Relaxed surfaces of Bi4Ge3O12 (I-43d)

Miller indices refer to the conventional cell with roughly a = 10.5 Å. A slab's termination, or an adsorbate's site, needn't be the most stable one. Unless it was free, the lattice is the bulk crystal's, which may come from another functional.

A (110) slab (8 Bi, 6 Ge and 24 O atoms), relaxed in r2SCAN with the first 18 atoms held:
38
Lattice="9.1307 0 0 -3.0436 8.6085 0 0 0 23.1895" pbc="T T F"
O 4.677 4.779 9.964
O 7.721 3.731 10.135
Bi -0.526 5.712 10.305
O 5.509 0.231 10.387
O 3.606 2.276 10.535
Ge 3.804 0.538 10.663
O 1.634 4.403 10.958
O 8.172 1.173 11.172
Bi 5.561 3.641 11.595
Bi 4.039 7.945 11.595
O 6.65 5.477 12.017
O 3.155 0.098 12.232
Ge 2.283 4.842 12.527
O 2.084 6.58 12.654
O 3.987 4.535 12.803
Bi 0.995 1.408 12.884
O 6.199 8.035 13.055
O 6.199 0.475 13.225
O 4.329 6.269 7.497
Bi 3.409 8.272 8.16
O 7.427 1.512 8.319
O -2.022 6.033 8.829
Ge 5.378 6.013 8.879
O 0.907 2.225 9.271
Bi 2.541 3.531 9.254
O 4.884 7.643 9.524
O 0.005 7.982 9.634
Ge 8.344 2.138 9.68
Ge 6.822 6.442 13.51
O 1.527 3.678 13.556
O 6.405 3.338 13.666
O -0.615 6.53 13.919
Bi 1.02 7.836 13.935
Ge 6.9 1.709 14.311
O -0.501 1.729 14.36
O 5.905 5.816 14.87
Bi 4.931 3.968 15.03
O 5.851 1.965 15.692

A (110) slab (8 Bi, 6 Ge and 24 O atoms), relaxed in r2SCAN with the first 23 atoms held:
38
Lattice="9.1307 0 0 -3.0436 8.6085 0 0 0 23.1895" pbc="T T F"
O 4.329 6.269 6.247
Bi 3.409 8.272 6.91
O 7.427 1.512 7.069
O -2.022 6.033 7.579
Ge 5.378 6.013 7.629
O 0.907 2.225 8.021
Bi 2.541 3.531 8.004
O 4.884 7.643 8.274
Ge 8.344 2.138 8.43
O 0.005 7.982 8.384
O 4.677 4.779 8.714
O 7.721 3.731 8.885
O 5.509 0.231 9.137
Bi -0.526 5.712 9.055
O 3.606 2.276 9.285
Ge 3.804 0.538 9.413
O 1.634 4.403 9.708
O 8.172 1.173 9.922
Bi 5.561 3.641 10.345
Bi 4.039 7.945 10.345
O 6.65 5.477 10.767
O 3.155 0.098 10.982
Ge 2.283 4.842 11.277
O 2.023 6.569 11.396
Bi 0.607 1.576 11.634
O 4.025 4.612 11.581
O 6.154 8.018 11.766
O 6.064 0.542 12.049
O 1.519 3.707 12.326
Ge 6.793 6.453 12.265
O 6.276 3.384 12.47
O -0.653 6.504 12.665
Bi 0.958 7.855 12.681
Ge 6.673 1.764 13.168
O 8.414 1.758 13.219
O 5.851 5.882 13.633
Bi 4.784 4.095 13.79
O 5.631 2.062 14.527

A (110) slab with OH added as an adsorbate (8 Bi, 6 Ge, 1 H and 25 O atoms, net moment 1 μB), relaxed in r2SCAN with the first 23 atoms held:
40
Lattice="9.1307 0 0 -3.0436 8.6085 0 0 0 23.1895" pbc="T T F"
O 4.329 6.269 6.247
Bi 3.409 8.272 6.91
O 7.427 1.512 7.069
O -2.022 6.033 7.579
Ge 5.378 6.013 7.629
O 0.907 2.225 8.021
Bi 2.541 3.531 8.004
O 4.884 7.643 8.274
Ge 8.344 2.138 8.43
O 0.005 7.982 8.384
O 4.677 4.779 8.714
O 7.721 3.731 8.885
O 5.509 0.231 9.137
Bi -0.526 5.712 9.055
O 3.606 2.276 9.285
Ge 3.804 0.538 9.413
O 1.634 4.403 9.708
O 8.172 1.173 9.922
Bi 5.561 3.641 10.345
Bi 4.039 7.945 10.345
O 6.65 5.477 10.767
O 3.155 0.098 10.982
Ge 2.283 4.842 11.277
O 2.07 6.547 11.466
O 3.986 4.478 11.634
O 6.171 7.998 11.721
Bi 0.781 1.496 11.866
O 6.1 0.543 12.067
O 1.409 3.705 12.314
Ge 6.831 6.432 12.265
O 6.342 3.374 12.473
O -0.606 6.439 12.615
Bi 0.885 7.923 12.759
Ge 6.738 1.75 13.172
O 2.157 0.896 13.428
O 8.468 1.678 13.362
O 5.878 5.876 13.627
Bi 4.852 4.049 13.821
H 1.692 0.866 14.274
O 5.718 2.074 14.552

A (110) slab with OH added as an adsorbate (8 Bi, 6 Ge, 1 H and 25 O atoms, net moment 1 μB), relaxed in r2SCAN with the first 23 atoms held:
40
Lattice="9.1307 0 0 -3.0436 8.6085 0 0 0 23.1895" pbc="T T F"
O 4.329 6.269 6.247
Bi 3.409 8.272 6.91
O 7.427 1.512 7.069
O -2.022 6.033 7.579
Ge 5.378 6.013 7.629
O 0.907 2.225 8.021
Bi 2.541 3.531 8.004
O 4.884 7.643 8.274
Ge 8.344 2.138 8.43
O 0.005 7.982 8.384
O 4.677 4.779 8.714
O 7.721 3.731 8.885
O 5.509 0.231 9.137
Bi -0.526 5.712 9.055
O 3.606 2.276 9.285
Ge 3.804 0.538 9.413
O 1.634 4.403 9.708
O 8.172 1.173 9.922
Bi 5.561 3.641 10.345
Bi 4.039 7.945 10.345
O 6.65 5.477 10.767
O 3.155 0.098 10.982
Ge 2.283 4.842 11.277
O 1.975 6.592 10.979
Bi 0.643 1.398 11.542
O 4.01 4.539 11.582
O 6.233 7.96 11.808
O 6.116 0.522 12.044
O 1.488 3.457 12.143
Ge 6.869 6.368 12.286
O 6.301 3.375 12.457
O -0.57 6.338 12.623
Bi 1.105 7.66 12.606
O 8.475 1.725 13.135
Ge 6.728 1.758 13.151
O 2.101 5.438 13.246
H 1.352 4.975 13.647
O 5.895 5.857 13.645
Bi 4.799 4.08 13.793
O 5.733 2.059 14.539

A (110) slab with OH added as an adsorbate (8 Bi, 6 Ge, 1 H and 25 O atoms, net moment 1 μB), relaxed in r2SCAN with the first 23 atoms held:
40
Lattice="9.1307 0 0 -3.0436 8.6085 0 0 0 23.1895" pbc="T T F"
O 4.329 6.269 6.247
Bi 3.409 8.272 6.91
O 7.427 1.512 7.069
O -2.022 6.033 7.579
Ge 5.378 6.013 7.629
O 0.907 2.225 8.021
Bi 2.541 3.531 8.004
O 4.884 7.643 8.274
Ge 8.344 2.138 8.43
O 0.005 7.982 8.384
O 4.677 4.779 8.714
O 7.721 3.731 8.885
O 5.509 0.231 9.137
Bi -0.526 5.712 9.055
O 3.606 2.276 9.285
Ge 3.804 0.538 9.413
O 1.634 4.403 9.708
O 8.172 1.173 9.922
Bi 5.561 3.641 10.345
Bi 4.039 7.945 10.345
O 6.65 5.477 10.767
O 3.155 0.098 10.982
Ge 2.283 4.842 11.277
O 1.828 6.541 11.135
Bi 0.758 1.536 11.439
O 4.061 4.819 11.505
O 6.245 8.067 11.704
O 6.127 0.459 12.026
Ge 6.815 6.491 12.242
O 1.782 3.603 12.359
O 5.858 3.182 12.669
Bi 1.043 7.728 12.695
O -0.669 6.437 12.758
O -0.655 1.98 12.908
Ge 6.77 1.725 13.052
O 5.714 6.051 13.538
Bi 4.333 4.552 13.695
O 2.521 5.948 13.76
H 1.829 5.306 13.987
O 6.173 1.521 14.718

A (110) slab (8 Bi, 6 Ge and 24 O atoms), relaxed in HSE06+D4 with the first 23 atoms held:
38
Lattice="9.1307 0 0 -3.0436 8.6085 0 0 0 23.1895" pbc="T T F"
O 4.329 6.269 6.247
Bi 3.409 8.272 6.91
O 7.427 1.512 7.069
O -2.022 6.033 7.579
Ge 5.378 6.013 7.629
O 0.907 2.225 8.021
Bi 2.541 3.531 8.004
O 4.884 7.643 8.274
Ge 8.344 2.138 8.43
O 0.005 7.982 8.384
O 4.677 4.779 8.714
O 7.721 3.731 8.885
O 5.509 0.231 9.137
Bi -0.526 5.712 9.055
O 3.606 2.276 9.285
Ge 3.804 0.538 9.413
O 1.634 4.403 9.708
O 8.172 1.173 9.922
Bi 5.561 3.641 10.345
Bi 4.039 7.945 10.345
O 6.65 5.477 10.767
O 3.155 0.098 10.982
Ge 2.283 4.842 11.277
O 2.031 6.565 11.395
Bi 0.596 1.564 11.623
O 4.023 4.599 11.566
O 6.153 8.019 11.752
O 6.066 0.534 12.029
O 1.526 3.703 12.315
Ge 6.79 6.456 12.252
O 6.262 3.372 12.449
O -0.659 6.518 12.652
Bi 0.955 7.845 12.658
Ge 6.662 1.757 13.145
O 8.399 1.75 13.185
O 5.846 5.868 13.606
Bi 4.782 4.09 13.755
O 5.615 2.063 14.491

A (110) slab with OH added as an adsorbate (8 Bi, 6 Ge, 1 H and 25 O atoms, net moment 1 μB), relaxed in HSE06+D4 with the first 23 atoms held:
40
Lattice="9.1307 0 0 -3.0436 8.6085 0 0 0 23.1895" pbc="T T F"
O 4.329 6.269 6.247
Bi 3.409 8.272 6.91
O 7.427 1.512 7.069
O -2.022 6.033 7.579
Ge 5.378 6.013 7.629
O 0.907 2.225 8.021
Bi 2.541 3.531 8.004
O 4.884 7.643 8.274
Ge 8.344 2.138 8.43
O 0.005 7.982 8.384
O 4.677 4.779 8.714
O 7.721 3.731 8.885
O 5.509 0.231 9.137
Bi -0.526 5.712 9.055
O 3.606 2.276 9.285
Ge 3.804 0.538 9.413
O 1.634 4.403 9.708
O 8.172 1.173 9.922
Bi 5.561 3.641 10.345
Bi 4.039 7.945 10.345
O 6.65 5.477 10.767
O 3.155 0.098 10.982
Ge 2.283 4.842 11.277
O 2.069 6.527 11.504
O 3.964 4.434 11.635
O 6.187 7.998 11.713
Bi 0.761 1.442 11.845
O 6.095 0.543 12.046
O 1.365 3.703 12.307
Ge 6.838 6.43 12.253
O 6.333 3.363 12.453
O -0.606 6.444 12.61
Bi 0.874 7.921 12.743
Ge 6.73 1.741 13.147
O 8.455 1.656 13.314
O 2.123 0.872 13.41
O 5.881 5.864 13.601
Bi 4.873 4.043 13.805
H 1.649 0.832 14.247
O 5.731 2.083 14.53
